Relaxed structures from a DFT study of a neutral Mg atom on Ga's site in clean GaN(000-1)-2×2 with Ga adatoms

They can include metastable forms and reference structures, such as a clean host or a free molecule. Learned potentials proposed many of the starting structures, and made any amorphous part.

A slab (Ga62H18MgN63, net moment 1 μB), relaxed in r2SCAN+rVV10 with the first 45 atoms held:
144
Lattice="11.0051 0 0 -5.5026 9.5307 0 0 0 27.5" pbc="T T F"
H 3.243 0.852 6
H 8.646 2.382 6
H -0.883 3.12 6
H -2.26 4.028 6
H 3.143 5.559 6
H 4.619 6.297 6
H 3.243 7.205 6
H -2.359 8.736 6
H -0.883 9.474 6
N 3.668 0 6.337
N -1.834 3.177 6.337
N 3.668 6.354 6.337
H 9.171 0 6.707
H 0.917 1.588 6.707
H 6.42 1.588 6.707
H 3.668 3.177 6.707
H 0.917 4.765 6.707
H 6.42 4.765 6.707
H -1.834 6.354 6.707
H -4.585 7.942 6.707
H 0.917 7.942 6.707
Ga 3.668 0 8.277
Ga 9.171 0 8.277
Ga 0.917 1.588 8.277
Ga 6.42 1.588 8.277
Ga -1.834 3.177 8.277
Ga 3.668 3.177 8.277
Ga 0.917 4.765 8.277
Ga 6.42 4.765 8.277
Ga -1.834 6.354 8.277
Ga 3.668 6.354 8.277
Ga -4.585 7.942 8.277
Ga 0.917 7.942 8.277
N 1.834 0 8.915
N 7.337 0 8.915
N -0.917 1.588 8.915
N 4.586 1.588 8.915
N 1.834 3.177 8.915
N 7.337 3.177 8.915
N -0.917 4.765 8.915
N 4.585 4.765 8.915
N -3.668 6.354 8.915
N 1.834 6.354 8.915
N -0.917 7.942 8.915
N 4.585 7.942 8.915
Ga 7.338 0 10.848
Ga 1.834 3.179 10.849
Ga -3.668 6.355 10.849
Ga 4.583 1.587 10.867
Ga 10.085 1.591 10.861
Ga 7.341 3.177 10.861
Ga -0.917 4.763 10.868
Ga 4.582 4.769 10.861
Ga 1.838 6.351 10.862
Ga -0.919 7.943 10.86
Ga 4.583 7.938 10.868
Ga -3.666 9.529 10.861
N 9.171 0.002 11.507
N 0.917 1.589 11.497
N 6.422 1.59 11.503
N 3.667 3.181 11.508
N 9.17 3.175 11.513
N 0.92 4.766 11.512
N 6.418 4.765 11.497
N -1.835 6.355 11.507
N 3.666 6.351 11.518
N -4.584 7.943 11.507
N 0.917 7.94 11.496
N -1.836 9.528 11.509
Ga 0.917 1.592 13.435
Ga 6.427 1.589 13.445
Ga 6.416 4.767 13.435
Ga 0.92 7.937 13.434
Ga 9.172 0.003 13.452
Ga -1.832 3.173 13.457
Ga 3.662 3.188 13.452
Ga 0.926 4.768 13.461
Ga 3.662 6.348 13.466
Ga -1.837 6.355 13.452
Ga -4.583 7.939 13.452
Ga -1.839 9.525 13.45
N 1.827 0.009 14.097
N -0.905 1.587 14.104
N 4.584 1.591 14.054
N 1.829 3.166 14.114
N 7.332 3.187 14.097
N -0.915 4.766 14.071
N 4.597 4.764 14.115
N 7.332 6.343 14.103
N 1.827 6.365 14.12
N -0.906 7.943 14.096
N 4.584 7.941 14.071
N 1.828 9.522 14.094
Ga 1.8 0.023 16.042
Ga 4.577 1.604 15.97
Ga 7.334 3.218 16.043
Ga -0.898 4.766 16.002
Ga -0.881 7.934 16.041
Ga 4.576 7.927 16.002
Ga 1.823 9.496 16.04
Ga -0.894 1.584 16.058
Ga 1.808 3.158 16.073
Ga 4.615 4.778 16.074
Ga 7.329 6.332 16.057
Ga 1.826 6.368 16.086
N 3.666 0.006 16.592
N 6.416 1.593 16.593
N -1.832 3.177 16.624
N 3.67 3.174 16.64
N -1.828 6.357 16.623
N 6.418 7.941 16.623
N 3.662 9.527 16.623
N 0.919 4.763 16.66
N 3.669 6.351 16.659
N 0.912 1.578 16.84
N 6.431 4.765 16.84
N 0.91 7.955 16.837
Ga 3.671 0.021 18.489
Ga 6.4 1.596 18.489
Ga -1.757 3.292 18.544
Ga -1.764 6.24 18.544
Ga 6.282 7.933 18.544
Ga 3.731 9.414 18.543
Ga 3.641 3.224 18.573
Ga 0.849 4.775 18.621
Ga 3.693 6.417 18.62
Ga 0.933 1.624 18.929
Ga 6.381 4.769 18.929
Ga 0.936 7.909 18.926
N 4.575 1.607 18.954
N -0.908 4.769 19.248
N 4.578 7.936 19.245
N 7.386 0.115 19.314
N 9.976 1.584 19.298
N 7.399 3.073 19.312
N -3.609 6.449 19.298
N -1.042 7.957 19.313
N -3.609 9.425 19.312
N 1.876 3.251 19.373
N 4.501 4.766 19.373
N 1.87 6.291 19.356
Ga 8.288 1.591 20.25
Ga -2.771 7.914 20.25
Mg 2.731 4.8 20.468

A slab (Ga62H18MgN63, net moment 1 μB), relaxed in r2SCAN+rVV10 with the first 45 atoms held:
144
Lattice="11.0051 0 0 -5.5026 9.5307 0 0 0 27.5" pbc="T T F"
H 3.243 0.852 6
H 8.646 2.382 6
H -0.883 3.12 6
H -2.26 4.028 6
H 3.143 5.559 6
H 4.619 6.297 6
H 3.243 7.205 6
H -2.359 8.736 6
H -0.883 9.474 6
N 3.668 0 6.337
N -1.834 3.177 6.337
N 3.668 6.354 6.337
H 9.171 0 6.707
H 0.917 1.588 6.707
H 6.42 1.588 6.707
H 3.668 3.177 6.707
H 0.917 4.765 6.707
H 6.42 4.765 6.707
H -1.834 6.354 6.707
H -4.585 7.942 6.707
H 0.917 7.942 6.707
Ga 3.668 0 8.277
Ga 9.171 0 8.277
Ga 0.917 1.588 8.277
Ga 6.42 1.588 8.277
Ga -1.834 3.177 8.277
Ga 3.668 3.177 8.277
Ga 0.917 4.765 8.277
Ga 6.42 4.765 8.277
Ga -1.834 6.354 8.277
Ga 3.668 6.354 8.277
Ga -4.585 7.942 8.277
Ga 0.917 7.942 8.277
N 1.834 0 8.915
N 7.337 0 8.915
N -0.917 1.588 8.915
N 4.586 1.588 8.915
N 1.834 3.177 8.915
N 7.337 3.177 8.915
N -0.917 4.765 8.915
N 4.585 4.765 8.915
N -3.668 6.354 8.915
N 1.834 6.354 8.915
N -0.917 7.942 8.915
N 4.585 7.942 8.915
Ga 7.338 0.001 10.849
Ga 1.834 3.178 10.849
Ga -3.667 6.355 10.849
Ga 4.585 1.586 10.866
Ga 10.086 1.591 10.861
Ga 7.341 3.176 10.861
Ga -0.919 4.763 10.868
Ga 4.582 4.769 10.861
Ga 1.838 6.352 10.861
Ga -0.92 7.943 10.861
Ga 4.584 7.94 10.868
Ga -3.666 9.53 10.861
N 9.17 0.002 11.506
N 0.917 1.588 11.498
N 6.422 1.589 11.508
N 3.668 3.18 11.503
N 9.169 3.175 11.512
N 0.919 4.767 11.507
N 6.419 4.765 11.497
N -1.835 6.356 11.512
N 3.667 6.352 11.518
N -4.584 7.942 11.507
N 0.917 7.941 11.497
N -1.835 9.527 11.509
Ga 0.915 1.588 13.44
Ga 3.662 3.185 13.445
Ga 6.421 4.767 13.433
Ga 0.918 7.94 13.433
Ga 9.172 0.007 13.452
Ga 6.426 1.589 13.452
Ga 9.171 3.169 13.457
Ga 0.923 4.766 13.452
Ga -1.837 6.354 13.46
Ga 3.665 6.353 13.465
Ga -4.579 7.942 13.452
Ga -1.841 9.522 13.45
N 1.831 0.005 14.099
N -0.91 1.588 14.105
N 4.581 1.589 14.057
N 1.831 3.171 14.097
N 7.331 3.188 14.102
N -0.915 4.761 14.074
N 4.598 4.764 14.103
N 7.329 6.344 14.108
N 1.826 6.364 14.11
N -0.905 7.943 14.103
N 4.588 7.947 14.073
N 1.829 9.519 14.1
Ga 4.57 1.589 15.974
Ga 7.335 3.213 16.049
Ga -0.909 4.751 16.004
Ga 4.593 7.957 16.004
Ga 1.833 9.495 16.048
Ga 1.795 0.042 16.055
Ga -0.875 1.588 16.069
Ga 1.795 3.135 16.054
Ga 4.619 4.773 16.051
Ga 7.322 6.339 16.063
Ga 1.819 6.369 16.065
Ga -0.884 7.934 16.051
N 9.166 0.006 16.65
N 6.41 1.588 16.586
N 3.665 3.178 16.625
N 9.167 3.171 16.649
N -1.83 6.348 16.614
N 3.673 6.359 16.614
N -1.837 9.53 16.624
N 0.924 4.761 16.65
N -4.579 7.947 16.65
N 0.917 1.589 16.815
N 6.419 4.764 16.843
N 0.917 7.944 16.843
Ga 6.375 1.588 18.476
Ga 3.651 3.195 18.535
Ga -1.763 6.216 18.526
Ga 3.739 6.491 18.526
Ga -1.851 9.512 18.535
Ga -1.778 3.25 18.586
Ga 0.818 4.758 18.587
Ga 6.32 7.95 18.587
Ga 3.724 9.458 18.586
Ga 6.417 4.767 18.928
Ga 0.915 7.94 18.928
N 4.553 1.588 18.96
Mg 0.914 1.588 19.108
N -0.912 4.748 19.243
N 4.59 7.96 19.243
N 7.338 0.103 19.319
N 7.338 3.074 19.319
N 4.491 4.803 19.314
N 1.905 6.301 19.303
N -3.597 6.406 19.304
N -1.011 7.904 19.315
N 9.865 1.588 19.425
N 1.949 3.377 19.442
N -3.553 9.331 19.441
Ga 8.184 1.588 20.291
Ga 2.78 4.878 20.287
Ga -2.723 7.83 20.287

A slab (Ga62H18MgN63, net moment 1 μB), relaxed in r2SCAN+rVV10 with the first 45 atoms held:
144
Lattice="11.0051 0 0 -5.5026 9.5307 0 0 0 27.5" pbc="T T F"
H 3.243 0.852 6
H 8.646 2.382 6
H -0.883 3.12 6
H -2.26 4.028 6
H 3.143 5.559 6
H 4.619 6.297 6
H 3.243 7.205 6
H -2.359 8.736 6
H -0.883 9.474 6
N 3.668 0 6.337
N -1.834 3.177 6.337
N 3.668 6.354 6.337
H 9.171 0 6.707
H 0.917 1.588 6.707
H 6.42 1.588 6.707
H 3.668 3.177 6.707
H 0.917 4.765 6.707
H 6.42 4.765 6.707
H -1.834 6.354 6.707
H -4.585 7.942 6.707
H 0.917 7.942 6.707
Ga 3.668 0 8.277
Ga 9.171 0 8.277
Ga 0.917 1.588 8.277
Ga 6.42 1.588 8.277
Ga -1.834 3.177 8.277
Ga 3.668 3.177 8.277
Ga 0.917 4.765 8.277
Ga 6.42 4.765 8.277
Ga -1.834 6.354 8.277
Ga 3.668 6.354 8.277
Ga -4.585 7.942 8.277
Ga 0.917 7.942 8.277
N 1.834 0 8.915
N 7.337 0 8.915
N -0.917 1.588 8.915
N 4.586 1.588 8.915
N 1.834 3.177 8.915
N 7.337 3.177 8.915
N -0.917 4.765 8.915
N 4.585 4.765 8.915
N -3.668 6.354 8.915
N 1.834 6.354 8.915
N -0.917 7.942 8.915
N 4.585 7.942 8.915
Ga 7.339 0.001 10.848
Ga -3.668 6.355 10.848
Ga 4.583 1.588 10.869
Ga 10.085 1.591 10.86
Ga 1.836 3.179 10.85
Ga 7.341 3.177 10.86
Ga -0.918 4.763 10.869
Ga 4.581 4.767 10.863
Ga 1.838 6.352 10.86
Ga -0.92 7.943 10.86
Ga 4.584 7.939 10.869
Ga -3.666 9.529 10.86
N 9.171 0.003 11.509
N 0.916 1.587 11.495
N 6.425 1.589 11.502
N 3.667 3.181 11.511
N 9.17 3.174 11.515
N 0.919 4.768 11.509
N 6.42 4.765 11.495
N -1.836 6.356 11.509
N 3.665 6.352 11.515
N -4.583 7.943 11.509
N 0.917 7.941 11.496
N -1.837 9.526 11.508
Ga 0.916 1.592 13.432
Ga 6.429 1.588 13.445
Ga 6.417 4.769 13.432
Ga 0.92 7.937 13.433
Ga -1.838 9.522 13.45
Ga 9.172 0.006 13.454
Ga 3.664 3.185 13.462
Ga 9.169 3.172 13.46
Ga 0.923 4.767 13.456
Ga 3.664 6.349 13.461
Ga -1.84 6.356 13.454
Ga -4.581 7.942 13.455
N 4.591 1.58 14.04
N 1.826 0.013 14.105
N -0.904 1.589 14.111
N 1.82 3.167 14.101
N 7.329 3.19 14.105
N -0.917 4.766 14.068
N 4.601 4.773 14.102
N 7.329 6.343 14.109
N 1.828 6.364 14.121
N -0.903 7.939 14.1
N 4.586 7.943 14.068
N 1.83 9.518 14.098
Ga 4.579 1.601 15.962
Ga -0.91 4.765 15.994
Ga -0.882 7.931 16.045
Ga 4.583 7.936 15.994
Ga 1.826 9.495 16.044
Ga 1.807 0.031 16.054
Ga -0.887 1.593 16.065
Ga 1.831 3.156 16.064
Ga 7.323 3.216 16.054
Ga 4.605 4.757 16.065
Ga 7.317 6.33 16.064
Ga 1.826 6.367 16.082
N 9.17 0.002 16.621
N 6.422 1.586 16.599
N 3.677 3.162 16.559
N 9.167 3.179 16.629
N 0.913 4.761 16.649
N -1.836 6.356 16.621
N 3.674 6.356 16.649
N -4.585 7.947 16.629
N -1.833 9.528 16.598
N 0.917 1.591 16.871
N 6.417 4.767 16.871
N 0.915 7.947 16.86
Ga 3.695 0.002 18.496
Ga 6.405 1.566 18.497
Mg 3.682 3.152 18.542
Ga -1.793 6.245 18.539
Ga 3.742 9.44 18.539
Ga -1.781 3.291 18.55
Ga 0.777 4.767 18.585
Ga 3.737 6.476 18.585
Ga 6.294 7.953 18.55
Ga 0.924 7.93 18.949
N 4.631 1.51 19.036
Ga 0.927 1.623 18.977
Ga 6.384 4.774 18.977
N -0.95 4.777 19.249
N 4.592 7.976 19.249
N 7.415 0.097 19.328
N 9.97 1.6 19.315
N 7.387 3.065 19.328
N 1.888 6.261 19.321
N -3.619 6.462 19.315
N -1.041 7.923 19.327
N -3.597 9.432 19.328
N 1.822 3.31 19.399
N 4.476 4.843 19.399
Ga 8.283 1.589 20.273
Ga 2.75 4.767 20.27
Ga -2.766 7.918 20.273

A slab (Ga62H18MgN63, net moment 1 μB), relaxed in r2SCAN+rVV10 with the first 45 atoms held:
144
Lattice="11.0051 0 0 -5.5026 9.5307 0 0 0 27.5" pbc="T T F"
H 3.243 0.852 6
H 8.646 2.382 6
H -0.883 3.12 6
H -2.26 4.028 6
H 3.143 5.559 6
H 4.619 6.297 6
H 3.243 7.205 6
H -2.359 8.736 6
H -0.883 9.474 6
N 3.668 0 6.337
N -1.834 3.177 6.337
N 3.668 6.354 6.337
H 9.171 0 6.707
H 0.917 1.588 6.707
H 6.42 1.588 6.707
H 3.668 3.177 6.707
H 0.917 4.765 6.707
H 6.42 4.765 6.707
H -1.834 6.354 6.707
H -4.585 7.942 6.707
H 0.917 7.942 6.707
Ga 3.668 0 8.277
Ga 9.171 0 8.277
Ga 0.917 1.588 8.277
Ga 6.42 1.588 8.277
Ga -1.834 3.177 8.277
Ga 3.668 3.177 8.277
Ga 0.917 4.765 8.277
Ga 6.42 4.765 8.277
Ga -1.834 6.354 8.277
Ga 3.668 6.354 8.277
Ga -4.585 7.942 8.277
Ga 0.917 7.942 8.277
N 1.834 0 8.915
N 7.337 0 8.915
N -0.917 1.588 8.915
N 4.586 1.588 8.915
N 1.834 3.177 8.915
N 7.337 3.177 8.915
N -0.917 4.765 8.915
N 4.585 4.765 8.915
N -3.668 6.354 8.915
N 1.834 6.354 8.915
N -0.917 7.942 8.915
N 4.585 7.942 8.915
Ga 7.339 0.001 10.849
Ga -3.668 6.356 10.849
Ga 4.584 1.587 10.867
Ga 10.085 1.589 10.86
Ga 1.834 3.179 10.855
Ga 7.343 3.176 10.861
Ga -0.918 4.764 10.868
Ga 4.583 4.767 10.859
Ga 1.836 6.352 10.86
Ga -0.921 7.945 10.861
Ga 4.583 7.939 10.87
Ga -3.667 9.529 10.86
N 9.17 0.002 11.512
N 0.912 1.581 11.488
N 6.425 1.589 11.506
N 3.677 3.18 11.495
N 9.17 3.173 11.518
N 0.916 4.774 11.499
N 6.421 4.765 11.498
N -1.836 6.358 11.509
N 3.666 6.351 11.518
N -4.584 7.942 11.512
N 0.915 7.943 11.497
N -1.838 9.528 11.516
Ga 0.925 1.605 13.432
Ga 6.427 1.589 13.447
Ga 3.648 3.185 13.445
Ga 6.418 4.766 13.433
Ga 0.917 7.938 13.431
Ga 9.173 0.008 13.456
Ga -1.83 3.169 13.464
Ga 0.932 4.753 13.453
Ga 3.661 6.347 13.463
Ga -1.838 6.356 13.452
Ga -4.581 7.944 13.457
Ga -1.844 9.526 13.459
N 1.832 3.169 14.041
N 1.822 0.011 14.118
N -0.902 1.586 14.125
N 4.588 1.587 14.055
N 7.331 3.188 14.11
N -0.919 4.768 14.067
N 4.601 4.765 14.111
N 7.329 6.343 14.11
N 1.826 6.369 14.114
N -0.906 7.941 14.11
N 4.584 7.942 14.072
N 1.828 9.519 14.101
Ga 4.591 1.593 15.968
Ga -0.912 4.775 15.991
Ga 4.579 7.936 15.994
Ga 1.824 9.493 16.044
Ga 1.788 0.024 16.07
Ga -0.888 1.576 16.084
Mg 1.798 3.141 16.079
Ga 7.332 3.21 16.054
Ga 4.624 4.764 16.061
Ga 7.321 6.332 16.059
Ga 1.807 6.371 16.069
Ga -0.888 7.931 16.055
N 3.664 0.002 16.614
N 6.43 1.581 16.606
N -1.835 3.179 16.642
N 3.753 3.165 16.643
N 3.665 6.349 16.639
N -1.849 6.362 16.636
N 6.411 7.925 16.639
N 3.651 9.517 16.638
N 0.87 4.834 16.66
N 0.864 1.499 16.938
N 6.433 4.769 16.871
N 0.909 7.962 16.869
Ga 3.667 0.014 18.509
Ga 6.387 1.586 18.496
Ga 3.673 3.166 18.514
Ga 0.77 4.783 18.542
Ga -1.786 6.236 18.547
Ga -1.775 3.284 18.559
Ga 3.717 6.464 18.556
Ga 6.287 7.938 18.553
Ga 3.724 9.427 18.553
Ga 0.895 1.569 18.929
Ga 6.409 4.766 18.937
Ga 0.909 7.941 18.933
N 4.574 1.587 19.012
N 7.38 0.108 19.335
N 9.952 1.587 19.346
N 7.378 3.066 19.332
N 1.882 3.283 19.33
N -0.935 4.765 19.277
N 4.451 4.77 19.349
N 1.882 6.263 19.333
N -3.622 6.446 19.325
N -1.048 7.939 19.332
N 4.577 7.945 19.256
N -3.607 9.412 19.357
Ga 8.261 1.588 20.287
Ga 2.711 4.791 20.285
Ga -2.77 7.902 20.288

A slab (Ga62H18MgN63, net moment 1 μB), relaxed in r2SCAN+rVV10 with the first 45 atoms held:
144
Lattice="11.0051 0 0 -5.5026 9.5307 0 0 0 27.5" pbc="T T F"
H 3.243 0.852 6
H 8.646 2.382 6
H -0.883 3.12 6
H -2.26 4.028 6
H 3.143 5.559 6
H 4.619 6.297 6
H 3.243 7.205 6
H -2.359 8.736 6
H -0.883 9.474 6
N 3.668 0 6.337
N -1.834 3.177 6.337
N 3.668 6.354 6.337
H 9.171 0 6.707
H 0.917 1.588 6.707
H 6.42 1.588 6.707
H 3.668 3.177 6.707
H 0.917 4.765 6.707
H 6.42 4.765 6.707
H -1.834 6.354 6.707
H -4.585 7.942 6.707
H 0.917 7.942 6.707
Ga 3.668 0 8.277
Ga 9.171 0 8.277
Ga 0.917 1.588 8.277
Ga 6.42 1.588 8.277
Ga -1.834 3.177 8.277
Ga 3.668 3.177 8.277
Ga 0.917 4.765 8.277
Ga 6.42 4.765 8.277
Ga -1.834 6.354 8.277
Ga 3.668 6.354 8.277
Ga -4.585 7.942 8.277
Ga 0.917 7.942 8.277
N 1.834 0 8.915
N 7.337 0 8.915
N -0.917 1.588 8.915
N 4.586 1.588 8.915
N 1.834 3.177 8.915
N 7.337 3.177 8.915
N -0.917 4.765 8.915
N 4.585 4.765 8.915
N -3.668 6.354 8.915
N 1.834 6.354 8.915
N -0.917 7.942 8.915
N 4.585 7.942 8.915
Ga 7.339 0.003 10.848
Ga 1.835 3.18 10.848
Ga -3.668 6.354 10.849
Ga -0.919 1.591 10.861
Ga 4.584 1.586 10.877
Ga 7.341 3.175 10.86
Ga -0.918 4.763 10.868
Ga 4.581 4.768 10.86
Ga 1.837 6.354 10.861
Ga -0.922 7.944 10.859
Ga 4.584 7.94 10.868
Ga -3.665 9.528 10.859
N 9.173 0.003 11.51
N 0.917 1.588 11.5
N 6.433 1.589 11.497
N -1.833 3.174 11.516
N 3.663 3.189 11.497
N 0.919 4.768 11.51
N 6.419 4.764 11.5
N -1.836 6.355 11.51
N 3.665 6.353 11.516
N -4.584 7.941 11.51
N 0.916 7.942 11.5
N -1.841 9.519 11.503
Ga 0.919 1.589 13.437
Ga 6.409 1.589 13.449
Ga 3.674 3.168 13.449
Ga 6.419 4.764 13.437
Ga 0.916 7.944 13.437
Ga 3.674 0.009 13.454
Ga 9.168 0.007 13.453
Ga 9.168 3.17 13.458
Ga 0.924 4.767 13.453
Ga 3.664 6.348 13.458
Ga -1.839 6.36 13.453
Ga -4.578 7.941 13.453
N 4.586 1.589 13.989
N 1.824 0.008 14.11
N -0.904 1.588 14.118
N 1.825 3.169 14.109
N 7.334 3.189 14.11
N -0.917 4.766 14.066
N 4.598 4.769 14.11
N 7.33 6.342 14.117
N 1.827 6.365 14.118
N -0.905 7.938 14.11
N 4.586 7.943 14.066
N 1.832 9.518 14.109
Mg 4.586 1.589 15.988
Ga -0.917 4.766 15.985
Ga 4.586 7.943 15.985
Ga 1.813 0.012 16.058
Ga -0.891 1.588 16.069
Ga 1.813 3.164 16.057
Ga 7.336 3.202 16.058
Ga 4.607 4.777 16.058
Ga 7.324 6.332 16.068
Ga 1.821 6.376 16.069
Ga -0.895 7.93 16.058
Ga 1.834 9.506 16.057
N 6.504 1.588 16.64
N -1.819 3.185 16.64
N 3.626 3.25 16.64
N 0.903 4.774 16.64
N -1.835 6.337 16.64
N 3.668 6.371 16.64
N 6.406 7.933 16.64
N -1.876 9.458 16.639
N 3.683 9.523 16.64
N 0.919 1.589 16.875
N 6.419 4.764 16.875
N 0.916 7.944 16.875
Ga 3.67 0.002 18.5
Ga 6.417 1.588 18.501
Ga 3.67 3.174 18.501
Ga -1.768 3.285 18.554
Ga 0.791 4.768 18.555
Ga -1.774 6.243 18.555
Ga 3.729 6.465 18.554
Ga 6.293 7.939 18.555
Ga 3.734 9.423 18.555
Ga 0.917 1.588 18.943
Ga 6.42 4.766 18.943
Ga 0.917 7.942 18.943
N 4.586 1.588 18.973
N 9.974 1.588 19.325
N -0.917 4.765 19.266
N 1.891 6.255 19.325
N -3.612 6.452 19.325
N 4.585 7.942 19.266
N 7.399 0.106 19.355
N 7.399 3.071 19.355
N 1.895 3.284 19.355
N 4.462 4.766 19.355
N -1.04 7.941 19.355
N -3.608 9.424 19.355
Ga 8.288 1.588 20.296
Ga 2.734 4.795 20.296
Ga -2.768 7.912 20.296

A slab (Ga62H18MgN63, net moment 0.5 μB), relaxed in r2SCAN+rVV10 with the first 45 atoms held:
144
Lattice="11.0051 0 0 -5.5026 9.5307 0 0 0 27.5" pbc="T T F"
H 3.243 0.852 6
H 8.646 2.382 6
H -0.883 3.12 6
H -2.26 4.028 6
H 3.143 5.559 6
H 4.619 6.297 6
H 3.243 7.205 6
H -2.359 8.736 6
H -0.883 9.474 6
N 3.668 0 6.337
N -1.834 3.177 6.337
N 3.668 6.354 6.337
H 9.171 0 6.707
H 0.917 1.588 6.707
H 6.42 1.588 6.707
H 3.668 3.177 6.707
H 0.917 4.765 6.707
H 6.42 4.765 6.707
H -1.834 6.354 6.707
H -4.585 7.942 6.707
H 0.917 7.942 6.707
Ga 3.668 0 8.277
Ga 9.171 0 8.277
Ga 0.917 1.588 8.277
Ga 6.42 1.588 8.277
Ga -1.834 3.177 8.277
Ga 3.668 3.177 8.277
Ga 0.917 4.765 8.277
Ga 6.42 4.765 8.277
Ga -1.834 6.354 8.277
Ga 3.668 6.354 8.277
Ga -4.585 7.942 8.277
Ga 0.917 7.942 8.277
N 1.834 0 8.915
N 7.337 0 8.915
N -0.917 1.588 8.915
N 4.586 1.588 8.915
N 1.834 3.177 8.915
N 7.337 3.177 8.915
N -0.917 4.765 8.915
N 4.585 4.765 8.915
N -3.668 6.354 8.915
N 1.834 6.354 8.915
N -0.917 7.942 8.915
N 4.585 7.942 8.915
Ga 1.832 0.015 10.865
Ga 7.341 0.005 10.85
Ga -0.903 1.594 10.865
Ga 4.582 1.588 10.873
Ga 1.829 3.167 10.853
Ga 7.344 3.177 10.862
Ga -0.916 4.762 10.873
Ga 4.582 4.768 10.862
Ga -3.667 6.36 10.85
Ga 1.839 6.352 10.862
Ga -0.921 7.948 10.862
Ga 4.587 7.946 10.873
N 0.917 1.588 11.434
N 9.167 0.003 11.513
N 6.422 1.59 11.513
N 3.67 3.182 11.512
N 9.166 3.175 11.52
N 0.921 4.77 11.513
N 6.419 4.765 11.496
N -1.835 6.357 11.513
N 3.667 6.352 11.518
N -4.582 7.941 11.513
N 0.917 7.942 11.496
N -1.833 9.526 11.519
Ga 6.418 4.764 13.435
Ga 0.916 7.94 13.435
Ga 9.162 0.016 13.465
Mg 0.915 1.586 13.458
Ga 6.422 1.587 13.461
Ga 3.657 3.19 13.465
Ga 9.159 3.157 13.473
Ga 0.933 4.762 13.465
Ga 3.665 6.35 13.465
Ga -1.837 6.355 13.461
Ga -4.568 7.942 13.466
Ga -1.846 9.511 13.472
N 4.584 1.588 14.068
N 10.014 1.588 14.146
N 1.871 3.242 14.144
N 7.312 3.194 14.115
N -0.918 4.764 14.069
N 4.609 4.775 14.113
N 7.331 6.328 14.113
N 1.83 6.38 14.114
N -0.891 7.93 14.115
N 4.586 7.944 14.068
N -3.632 9.467 14.146
N 1.814 9.514 14.113
Ga 4.585 1.591 15.991
Ga -0.917 4.767 15.993
Ga 4.587 7.946 15.991
Ga 1.827 0.016 16.059
Ga -0.903 1.593 16.059
Ga 1.826 3.168 16.059
Ga 7.324 3.205 16.066
Ga 4.614 4.766 16.064
Ga 7.322 6.332 16.065
Ga 1.819 6.379 16.065
Ga -0.888 7.944 16.066
Ga 1.822 9.507 16.064
N 3.678 0.004 16.642
N 6.421 1.59 16.631
N -1.837 3.188 16.645
N 3.678 3.177 16.642
N 0.911 4.775 16.644
N -1.835 6.356 16.633
N 3.669 6.356 16.629
N 6.414 7.938 16.643
N 3.666 9.525 16.643
N 0.917 1.591 16.867
N 6.419 4.768 16.872
N 0.918 7.944 16.872
Ga 6.308 1.591 18.548
Ga 3.724 6.453 18.546
Ga 3.727 0.099 18.556
Ga 3.726 3.082 18.555
Ga -1.775 3.285 18.559
Ga 0.795 4.769 18.558
Ga -1.775 6.253 18.552
Ga 6.307 7.942 18.556
Ga 3.723 9.434 18.556
Ga 0.917 1.591 18.944
Ga 6.42 4.768 18.955
Ga 0.917 7.944 18.955
N 4.588 1.591 19.227
N -0.919 4.77 19.249
N 4.584 7.942 19.227
N 7.395 0.107 19.328
N 9.967 1.591 19.327
N 7.395 3.075 19.327
N 1.895 3.284 19.326
N 4.465 4.769 19.327
N 1.895 6.254 19.326
N -3.608 6.458 19.327
N -1.036 7.943 19.327
N -3.607 9.427 19.328
Ga 8.253 1.594 20.27
Ga 2.749 4.77 20.269
Ga -2.749 7.94 20.27
